Relaxed structures from a DFT study of one Ti atom on free-standing monolayer 1H-WS2 with one S vacancy in the upper face

They can include metastable forms and reference structures, such as a clean host or a free molecule. Learned potentials proposed many of the starting structures, and made any amorphous part.

A slab (S53TiW27, net moment 2 μB), relaxed in r2SCAN+rVV10:
81
Lattice="14.2655 8.2362 0 -14.2655 8.2362 0 0 0 17" pbc="T T F"
S 0 16.47 6.744
S -1.588 2.81 6.846
S 1.588 2.81 6.846
S -11.041 8.198 6.848
S 11.04 8.198 6.848
S -4.756 2.748 6.941
S 4.756 2.748 6.942
S 0 5.533 6.937
S -4.784 13.704 6.936
S -1.603 13.711 6.889
S 1.603 13.711 6.889
S 4.784 13.705 6.936
S -6.328 5.489 6.963
S -3.174 5.498 6.959
S 3.173 5.498 6.959
S 6.327 5.489 6.963
S -7.915 8.233 6.953
S -4.752 8.237 6.976
S 4.751 8.237 6.977
S 7.914 8.233 6.953
S -1.588 8.25 6.971
S 1.587 8.25 6.971
S -6.346 10.972 6.965
S -3.169 10.98 6.965
S 0 10.983 6.959
S 3.168 10.98 6.965
S 6.346 10.972 6.965
W -1.564 0.91 8.315
W 1.563 0.911 8.315
W 0 3.658 8.437
W -3.166 14.638 8.449
W 3.166 14.637 8.45
W 0 14.714 8.396
W -3.153 3.641 8.491
W 3.152 3.641 8.492
W -6.331 3.655 8.522
W 6.331 3.655 8.522
W -7.924 6.402 8.515
W -4.75 6.402 8.534
W -1.585 6.409 8.521
W 1.585 6.409 8.521
W 4.75 6.402 8.534
W 7.923 6.402 8.515
W -9.532 9.145 8.485
W -6.346 9.147 8.532
W 6.346 9.148 8.532
W 9.531 9.145 8.485
W -3.169 9.16 8.539
W 0 9.162 8.534
W 3.169 9.159 8.539
W -4.758 11.896 8.521
W -1.577 11.921 8.508
W 1.576 11.921 8.508
W 4.758 11.896 8.521
S -1.513 2.645 10.011
S 1.512 2.645 10.012
S -11.209 8.23 9.99
S 11.209 8.23 9.99
S -1.545 13.828 10.025
S 1.545 13.828 10.026
S -9.533 5.506 10.057
S -6.342 5.485 10.088
S -3.155 5.46 10.079
S 0 5.457 10.054
S 3.155 5.46 10.079
S 6.341 5.485 10.089
S 9.533 5.506 10.057
S -7.959 8.235 10.075
S -4.757 8.236 10.098
S -1.583 8.236 10.096
S 1.582 8.236 10.096
S 4.757 8.236 10.098
S 7.959 8.235 10.074
S -9.537 10.962 10.064
S -6.347 10.983 10.089
S -3.159 11.009 10.086
S 0 11.012 10.082
S 3.158 11.009 10.086
S 6.346 10.983 10.089
S 9.536 10.962 10.063
Ti -0.001 0.233 10.256

A slab (S53TiW27, net moment 2 μB), relaxed in r2SCAN+rVV10:
81
Lattice="14.2655 8.2362 0 -14.2655 8.2362 0 0 0 17" pbc="T T F"
S -0.001 0.022 6.743
S -4.756 2.767 6.95
S -1.587 2.82 6.862
S 1.585 2.82 6.862
S 4.754 2.767 6.949
S -9.478 5.493 6.938
S 9.476 5.493 6.938
S -0.001 5.552 6.938
S -11.051 8.231 6.862
S 11.049 8.232 6.863
S -1.63 13.723 6.864
S 1.627 13.722 6.864
S -6.328 5.51 6.969
S -3.174 5.519 6.961
S 3.172 5.519 6.961
S 6.326 5.51 6.968
S -7.92 8.257 6.961
S -4.756 8.258 6.979
S -1.59 8.271 6.969
S 1.588 8.271 6.969
S 4.754 8.258 6.979
S 7.918 8.257 6.961
S -6.35 10.993 6.968
S -3.175 10.998 6.962
S -0.001 11.003 6.951
S 3.172 10.998 6.962
S 6.348 10.993 6.969
W -1.552 0.918 8.343
W 1.55 0.918 8.341
W -0.001 14.705 8.346
W -0.001 3.681 8.446
W -11.098 6.428 8.446
W 11.096 6.428 8.447
W -6.332 3.677 8.528
W -3.154 3.664 8.497
W 3.152 3.664 8.497
W 6.33 3.677 8.528
W -7.924 6.425 8.521
W -4.75 6.423 8.537
W -1.585 6.431 8.521
W 1.583 6.431 8.521
W 4.748 6.423 8.537
W 7.922 6.425 8.521
W -9.535 9.167 8.496
W -6.348 9.17 8.537
W -3.171 9.181 8.538
W -0.001 9.184 8.529
W 3.168 9.181 8.538
W 6.346 9.17 8.537
W 9.533 9.167 8.497
W -4.76 11.918 8.521
W -1.579 11.942 8.498
W 1.577 11.942 8.498
W 4.758 11.917 8.521
S -1.517 2.673 10.01
S 1.515 2.673 10.01
S -11.212 8.246 10.009
S 11.209 8.246 10.009
S -1.539 13.854 10.011
S 1.537 13.854 10.011
S -4.729 2.751 10.071
S 4.726 2.751 10.071
S -9.537 5.527 10.057
S -6.342 5.508 10.093
S -3.154 5.485 10.082
S -0.001 5.483 10.058
S 3.152 5.485 10.082
S 6.339 5.508 10.093
S 9.535 5.527 10.058
S -7.959 8.257 10.082
S -4.756 8.258 10.1
S -1.582 8.26 10.094
S 1.58 8.26 10.094
S 4.754 8.258 10.1
S 7.957 8.256 10.082
S -6.346 11.006 10.093
S -3.156 11.032 10.083
S -0.001 11.035 10.073
S 3.154 11.032 10.083
S 6.343 11.006 10.093
Ti 0.002 0.035 10.257

A slab (S53TiW27), relaxed in r2SCAN+rVV10:
81
Lattice="14.2655 8.2362 0 -14.2655 8.2362 0 0 0 17" pbc="T T F"
Ti 12.597 9.194 6.159
S -14.21 8.203 7.503
S -1.568 2.774 7.639
S 1.631 2.803 7.596
S 11.082 8.208 7.65
S -11.091 8.263 7.64
S -1.61 13.661 7.601
S 1.563 13.711 7.644
S -4.757 2.745 7.696
S 4.771 2.753 7.689
S -9.522 5.497 7.691
S -6.345 5.49 7.715
S -3.175 5.491 7.704
S 0.013 5.528 7.671
S 3.188 5.515 7.696
S 6.339 5.495 7.707
S -7.929 8.233 7.7
S -4.762 8.224 7.718
S -1.589 8.234 7.708
S 4.76 8.249 7.719
S 7.921 8.24 7.705
S 1.594 8.252 7.707
S -6.349 10.964 7.706
S -3.182 10.953 7.697
S 0.001 10.964 7.691
S 3.17 10.986 7.702
S 6.337 10.986 7.715
S -4.785 13.696 7.671
W 1.503 0.998 9.111
W -0.114 14.676 9.118
W -3.158 3.638 9.241
W 0.054 3.668 9.2
W 3.172 3.665 9.235
W -11.145 6.435 9.209
W 12.846 9.043 9.202
W -9.529 9.159 9.239
W 9.533 9.151 9.244
W -1.589 11.892 9.237
W 1.568 11.909 9.242
W -3.156 14.591 9.201
W -6.335 3.657 9.27
W 6.34 3.661 9.266
W -7.944 6.409 9.266
W -4.754 6.394 9.278
W -1.578 6.395 9.259
W 1.592 6.415 9.257
W 4.76 6.414 9.275
W 7.936 6.404 9.259
W -6.353 9.14 9.276
W -3.175 9.141 9.275
W -0.001 9.151 9.267
W 3.172 9.167 9.277
W 6.349 9.156 9.279
W -4.76 11.884 9.257
W 4.742 11.911 9.267
S -1.484 2.645 10.749
S -11.232 8.278 10.733
S 1.482 13.825 10.736
S -4.723 2.727 10.82
S 1.551 2.695 10.781
S 4.738 2.74 10.814
S -9.57 5.525 10.805
S -6.352 5.486 10.834
S -3.15 5.454 10.824
S 0.014 5.464 10.805
S 3.166 5.48 10.823
S 6.35 5.493 10.83
S -7.966 8.236 10.829
S -4.761 8.225 10.841
S -1.582 8.223 10.831
S 1.586 8.239 10.832
S 4.76 8.246 10.841
S 7.963 8.235 10.825
S 11.225 8.194 10.755
S -6.343 10.978 10.831
S -3.164 10.989 10.823
S -0.005 10.998 10.816
S 3.149 11.016 10.83
S 6.338 10.994 10.835
S -4.729 13.725 10.805
S -1.563 13.782 10.782

A slab (S53TiW27), relaxed in r2SCAN+rVV10:
81
Lattice="14.2655 8.2362 0 -14.2655 8.2362 0 0 0 17" pbc="T T F"
Ti 12.329 7.119 6.151
S 14.228 8.214 7.484
S 1.586 2.73 7.645
S -1.615 2.793 7.626
S -11.111 8.246 7.646
S 11.06 8.389 7.616
S -1.474 13.616 7.611
S 1.612 13.677 7.624
S 4.754 2.745 7.694
S -4.782 2.787 7.708
S -9.491 5.481 7.691
S -6.341 5.503 7.722
S -3.18 5.506 7.715
S 0.001 5.514 7.69
S 3.173 5.485 7.704
S 6.342 5.494 7.699
S 9.543 5.51 7.665
S -7.931 8.241 7.705
S -4.759 8.235 7.722
S -1.582 8.233 7.72
S 1.595 8.23 7.721
S 4.754 8.234 7.722
S 7.908 8.256 7.692
S 0.023 10.937 7.707
S -6.337 10.982 7.699
S -3.163 10.956 7.691
S 3.18 10.966 7.715
S 6.339 10.986 7.721
W 1.466 0.853 9.146
W -1.507 0.976 9.134
W 0.085 14.674 9.13
W -0.016 3.648 9.209
W 3.154 3.637 9.245
W 7.948 6.421 9.24
W 11.191 6.46 9.17
W -9.54 9.15 9.244
W 9.494 9.185 9.248
W -4.731 11.909 9.24
W -1.564 11.865 9.246
W 3.149 14.636 9.209
W -6.347 3.675 9.286
W -3.165 3.663 9.26
W 6.342 3.662 9.258
W -7.934 6.416 9.272
W -4.758 6.411 9.289
W -1.584 6.402 9.275
W 1.589 6.394 9.272
W 4.758 6.396 9.274
W 0.009 9.138 9.285
W 3.174 9.147 9.289
W -6.348 9.159 9.274
W -3.169 9.153 9.28
W 6.343 9.152 9.28
W 1.59 11.899 9.258
W 4.752 11.9 9.275
S 11.211 8.273 10.724
S -1.496 13.806 10.724
S 1.517 2.639 10.756
S -4.746 2.749 10.836
S -1.532 2.688 10.792
S 4.737 2.735 10.813
S -9.544 5.515 10.814
S -6.354 5.505 10.849
S -3.161 5.479 10.842
S 0.004 5.452 10.815
S 3.165 5.454 10.828
S 6.37 5.493 10.818
S 9.601 5.543 10.754
S -11.226 8.233 10.754
S -4.763 8.249 10.845
S -1.585 8.23 10.846
S 1.591 8.218 10.848
S 4.763 8.224 10.845
S 7.952 8.232 10.825
S -7.961 8.251 10.828
S -6.324 11.007 10.818
S -3.161 11.007 10.824
S 0.008 10.987 10.835
S 3.163 10.995 10.841
S 6.335 10.985 10.846
S 1.558 13.801 10.788

A slab (S53TiW27), relaxed in r2SCAN+rVV10:
81
Lattice="14.2655 8.2362 0 -14.2655 8.2362 0 0 0 17" pbc="T T F"
Ti -0.004 1.894 6.035
S -0.001 0.015 7.689
S -1.593 2.731 7.789
S 1.59 2.728 7.79
S -6.337 5.492 7.829
S -3.173 5.499 7.825
S -0.001 5.485 7.827
S 3.171 5.499 7.825
S 6.335 5.492 7.829
S 9.497 5.482 7.808
S -11.067 8.245 7.757
S -7.915 8.237 7.825
S -4.749 8.24 7.841
S -1.583 8.239 7.844
S 1.581 8.239 7.844
S 4.746 8.24 7.841
S 7.912 8.237 7.825
S 11.064 8.245 7.756
S -9.493 10.983 7.817
S -6.335 10.977 7.831
S -3.161 10.983 7.833
S -0.001 10.983 7.836
S 3.16 10.983 7.834
S 6.333 10.977 7.831
S 9.49 10.983 7.816
S -1.568 13.727 7.784
S 1.566 13.726 7.783
S 4.767 13.717 7.808
W -11.102 6.425 9.338
W 11.1 6.426 9.338
W -12.678 9.057 9.29
W 12.675 9.061 9.288
W 0.001 14.743 9.3
W -0.001 3.632 9.373
W -3.182 3.651 9.363
W 3.179 3.65 9.363
W -7.928 6.406 9.384
W -4.752 6.403 9.397
W -1.584 6.395 9.395
W 1.582 6.394 9.395
W 4.749 6.403 9.397
W 7.926 6.406 9.384
W -9.519 9.146 9.373
W 9.516 9.147 9.372
W -6.34 9.15 9.399
W -3.166 9.158 9.405
W -0.001 9.157 9.406
W 3.164 9.158 9.405
W 6.338 9.15 9.399
W -7.922 11.894 9.389
W -4.75 11.901 9.389
W -1.577 11.921 9.385
W 1.575 11.92 9.385
W 4.748 11.901 9.389
W 7.92 11.894 9.389
S -1.567 2.638 10.885
S 1.564 2.637 10.885
S 4.744 2.738 10.941
S -0.001 5.449 10.949
S -9.536 5.507 10.931
S 9.535 5.508 10.931
S -11.161 8.218 10.922
S 11.16 8.22 10.921
S 9.519 10.974 10.941
S -1.541 13.829 10.902
S 1.541 13.829 10.903
S -6.346 5.489 10.954
S -3.165 5.462 10.952
S 3.162 5.461 10.952
S 6.344 5.489 10.954
S -7.943 8.235 10.95
S -4.754 8.235 10.964
S -1.584 8.229 10.965
S 1.582 8.229 10.965
S 4.752 8.235 10.964
S 7.941 8.235 10.95
S -6.337 10.986 10.956
S -3.158 11.007 10.958
S -0.001 11.009 10.958
S 3.156 11.007 10.958
S 6.335 10.986 10.956

A slab (S53TiW27, net moment 2 μB), relaxed in r2SCAN+rVV10:
81
Lattice="14.2655 8.2362 0 -14.2655 8.2362 0 0 0 17" pbc="T T F"
S -14.203 8.237 5.958
S 1.615 2.748 6.106
S -1.586 2.772 6.116
S -9.472 5.49 6.122
S 7.886 8.198 6.115
S -11.046 8.254 6.075
S 11.07 8.253 6.073
S 3.174 10.981 6.144
S 6.358 10.987 6.142
S 1.59 13.718 6.077
S -1.596 13.761 6.135
S -4.726 2.781 6.152
S -6.311 5.487 6.168
S -3.148 5.483 6.184
S 0.021 5.481 6.166
S 3.183 5.49 6.162
S 6.358 5.483 6.167
S -7.887 8.247 6.155
S -4.725 8.235 6.192
S -1.571 8.232 6.191
S 1.588 8.237 6.171
S 4.747 8.23 6.158
S -9.479 10.991 6.155
S -6.303 10.992 6.178
S -3.147 10.993 6.182
S -0.002 10.989 6.164
S -4.693 13.758 6.185
Ti 12.772 9.083 7.496
W -11.091 6.418 7.644
W -12.683 9.097 7.582
W 9.491 9.16 7.647
W 0.048 14.728 7.591
W 0.035 3.622 7.696
W 3.186 3.645 7.708
W -3.144 3.658 7.743
W -7.91 6.413 7.712
W -1.561 6.386 7.747
W 1.602 6.401 7.733
W 4.766 6.401 7.727
W 7.947 6.411 7.72
W 11.157 6.508 7.73
W -9.497 9.15 7.7
W -6.319 9.157 7.74
W 0.015 9.163 7.738
W 3.176 9.16 7.723
W 6.341 9.154 7.704
W -7.902 11.896 7.731
W -4.723 11.917 7.742
W -1.562 11.938 7.724
W 1.593 11.923 7.698
W 4.763 11.905 7.698
W 7.929 11.889 7.718
W -4.729 6.395 7.751
W -3.146 9.163 7.753
S 1.584 2.626 9.22
S -9.527 5.51 9.244
S -11.157 8.22 9.211
S 1.572 13.825 9.212
S -1.483 13.868 9.225
S -1.494 2.641 9.343
S 0.034 5.449 9.286
S -6.343 5.487 9.287
S -3.138 5.473 9.319
S 3.183 5.468 9.288
S 6.36 5.493 9.289
S 9.562 5.54 9.277
S -7.929 8.237 9.282
S -4.737 8.237 9.309
S -1.558 8.234 9.306
S 1.601 8.241 9.295
S 4.765 8.241 9.282
S 7.935 8.239 9.255
S -9.501 10.968 9.277
S -6.315 10.995 9.301
S -3.133 11.019 9.305
S 0.023 11.021 9.284
S 3.173 11.013 9.269
S 6.329 10.983 9.271
S -4.739 2.785 9.376
W 11.146 9.238 9.623
S 11.153 7.658 11.042

A slab (S53TiW27, net moment 2 μB), relaxed in r2SCAN+rVV10:
81
Lattice="14.2655 8.2362 0 -14.2655 8.2362 0 0 0 17" pbc="T T F"
S 1.709 3.555 6.464
S -1.634 2.755 6.948
S -0.069 5.749 7.044
S -3.215 5.541 7.138
S 3.273 5.72 7.12
S 11.074 8.207 7.114
S -9.442 10.957 7.102
S -1.652 13.604 7.138
S -0.083 16.214 7.071
S -6.375 5.496 7.219
S 6.365 5.529 7.197
S 9.501 5.484 7.202
S -7.97 8.215 7.216
S -4.789 8.247 7.206
S 7.93 8.246 7.211
S -1.622 8.319 7.2
S 1.6 8.338 7.208
S 4.791 8.303 7.241
S -6.337 10.981 7.2
S -3.208 10.964 7.218
S 6.341 10.983 7.246
S 9.477 10.981 7.158
S 1.625 13.599 7.232
S -0.007 10.973 7.255
S 3.183 10.977 7.276
S 4.75 13.692 7.253
Ti 1.21 1.63 7.417
S -11.272 8.22 7.406
W -0.059 3.825 8.423
W -1.529 0.913 8.541
W 3.211 3.764 8.489
W -3.149 3.664 8.642
W 6.329 3.675 8.728
W -1.622 6.464 8.707
W 1.579 6.467 8.682
W 9.553 9.152 8.726
W -0.042 14.459 8.71
W -3.144 14.636 8.726
W -6.323 3.661 8.774
W -7.949 6.399 8.806
W -4.77 6.41 8.754
W 7.942 6.42 8.772
W 4.792 6.464 8.772
W -9.526 9.18 8.77
W -6.37 9.15 8.768
W -3.211 9.158 8.787
W -0.017 9.157 8.796
W 3.191 9.161 8.822
W 6.378 9.162 8.811
W 1.582 11.85 8.844
W -4.77 11.897 8.779
W -1.629 11.852 8.793
W 4.776 11.88 8.837
W 3.203 14.539 8.87
W -12.951 8.32 9.248
S 1.502 2.572 9.682
S -1.451 2.743 10.093
S 4.65 2.815 10.221
S -0.003 5.463 10.182
S 3.14 5.452 10.207
S 11.263 8.277 10.223
S -4.668 2.751 10.275
S -6.323 5.49 10.34
S -3.152 5.454 10.262
S 6.351 5.486 10.325
S 9.537 5.514 10.32
S -4.792 8.224 10.337
S -1.617 8.222 10.337
S 1.577 8.206 10.337
S 8.004 8.245 10.34
S -7.954 8.268 10.339
S -6.383 10.994 10.322
S -1.607 13.721 10.333
S 4.787 8.24 10.38
S -0.04 10.949 10.384
S -3.219 10.971 10.366
S 3.183 10.96 10.412
S 6.398 10.977 10.378
S 1.539 13.714 10.401
S 4.796 13.681 10.422
S -11.002 8.163 10.536

A slab (S53TiW27, net moment 2 μB), relaxed in r2SCAN+rVV10:
81
Lattice="14.2655 8.2362 0 -14.2655 8.2362 0 0 0 17" pbc="T T F"
S 1.526 3.322 6.671
S -10.63 7.905 6.672
Ti 1.937 1.124 6.803
S 4.777 2.764 7.013
S 14.179 8.192 7.016
S -1.66 2.769 7.076
S 6.348 5.519 7.145
S -0.069 5.607 7.131
S 3.197 5.608 7.112
S -7.816 8.211 7.112
S 11.044 8.247 7.113
S -6.317 10.983 7.145
S 4.816 13.618 7.131
S -1.607 13.687 7.112
S 1.563 13.659 7.076
S -6.318 5.47 7.174
S -3.196 5.512 7.178
S 9.508 5.496 7.165
S -4.736 8.237 7.191
S 7.912 8.24 7.185
S -1.606 8.267 7.197
S 1.573 8.275 7.174
S 4.76 8.262 7.191
S -3.179 10.977 7.185
S -0.021 10.967 7.181
S 3.17 10.957 7.177
S 6.351 10.957 7.197
S 9.482 10.979 7.181
W 3.133 3.673 8.532
W -9.524 9.122 8.531
W -1.579 0.94 8.615
W -0.021 3.679 8.581
W 0.02 14.644 8.614
W 3.17 14.623 8.58
W -3.184 3.664 8.717
W 6.32 3.655 8.657
W -7.92 6.393 8.697
W -1.616 6.43 8.745
W 1.571 6.426 8.697
W 4.759 6.415 8.722
W 7.925 6.406 8.733
W 11.123 6.428 8.692
W 9.507 9.149 8.734
W -6.336 9.159 8.722
W -4.761 11.906 8.733
W -1.594 11.904 8.734
W 1.576 11.892 8.716
W 4.755 11.867 8.745
W -4.765 6.408 8.756
W 6.343 9.144 8.768
W -3.18 9.167 8.768
W -0.01 9.159 8.758
W 3.162 9.151 8.756
W 7.921 11.893 8.758
W 1.18 0.688 8.99
S 4.664 2.699 10.112
S -1.525 2.712 10.201
S 1.528 2.728 10.157
S -0.008 5.447 10.229
S 3.148 5.418 10.21
S -11.144 8.204 10.157
S -8.004 8.262 10.209
S 11.19 8.255 10.245
S -1.527 13.809 10.244
S 1.581 13.805 10.201
S 4.708 13.751 10.229
S -4.743 2.738 10.305
S -6.368 5.502 10.308
S -3.176 5.475 10.311
S 6.325 5.45 10.269
S 9.539 5.513 10.278
S -4.782 8.247 10.318
S -1.594 8.243 10.329
S 1.576 8.216 10.308
S 4.746 8.217 10.318
S 7.942 8.22 10.317
S -6.388 10.997 10.269
S -3.181 11.014 10.317
S -0.006 11.005 10.305
S 3.148 10.993 10.311
S 6.336 10.98 10.329

A slab (S53TiW27, net moment 4 μB), relaxed in r2SCAN+rVV10:
81
Lattice="14.2655 8.2362 0 -14.2655 8.2362 0 0 0 17" pbc="T T F"
S -2.221 13.219 6.466
S 11.069 8.276 6.948
S 9.255 5.424 7.044
S 0.188 0.207 7.069
S -1.566 2.782 7.114
S 1.663 2.869 7.139
S 7.864 8.253 7.138
S -3.313 10.782 7.12
S 0.059 10.94 7.102
S -4.766 2.778 7.157
S -6.337 5.494 7.245
S -3.172 5.487 7.21
S 0.006 5.507 7.202
S 3.17 5.536 7.218
S 6.254 5.486 7.2
S -4.791 8.176 7.241
S -1.602 8.2 7.197
S 1.591 8.239 7.2
S -10.96 8.271 7.231
S 4.733 8.264 7.206
S -6.417 10.922 7.208
S 3.169 11.036 7.216
S 6.323 11.013 7.219
S 4.763 2.761 7.254
S -9.479 5.517 7.252
S -7.91 8.231 7.275
S 1.512 13.893 7.405
Ti -0.807 14.619 7.412
W 10.925 6.378 8.423
W 12.716 9.107 8.541
W -1.65 11.813 8.49
W 9.523 9.135 8.641
W 1.728 1.047 8.71
W -3.145 3.627 8.726
W 0.023 3.646 8.726
W 7.861 6.413 8.707
W -0.014 9.159 8.729
W -4.808 11.875 8.683
W 3.191 3.725 8.793
W 6.331 3.676 8.796
W -7.896 6.401 8.836
W -4.741 6.372 8.81
W -1.584 6.389 8.772
W 1.581 6.423 8.779
W 4.732 6.443 8.787
W -6.334 9.132 8.822
W -3.198 9.094 8.772
W -9.466 9.181 8.843
W 3.16 9.183 8.768
W 6.334 9.166 8.753
W 1.556 11.901 8.77
W 4.754 11.925 8.805
W 7.938 11.885 8.773
W -10.986 6.435 8.868
W 0.587 15.297 9.245
S -1.473 13.89 9.681
S 11.17 8.125 10.093
S -1.532 2.584 10.223
S 9.537 5.511 10.183
S -3.148 11.031 10.208
S -0.108 11.042 10.222
S 1.583 2.771 10.333
S -3.134 5.422 10.339
S -0.003 5.461 10.32
S 6.341 5.53 10.337
S -1.571 8.233 10.325
S 7.971 8.243 10.261
S 1.558 8.272 10.322
S 4.752 8.278 10.337
S 9.554 10.907 10.274
S -6.314 11.007 10.337
S 3.133 10.996 10.339
S 6.353 10.972 10.339
S 4.768 2.8 10.384
S -6.304 5.447 10.377
S -9.447 5.483 10.42
S 3.159 5.543 10.366
S -7.896 8.24 10.411
S -4.738 8.21 10.38
S -11.102 8.287 10.4
S 1.699 13.689 10.534
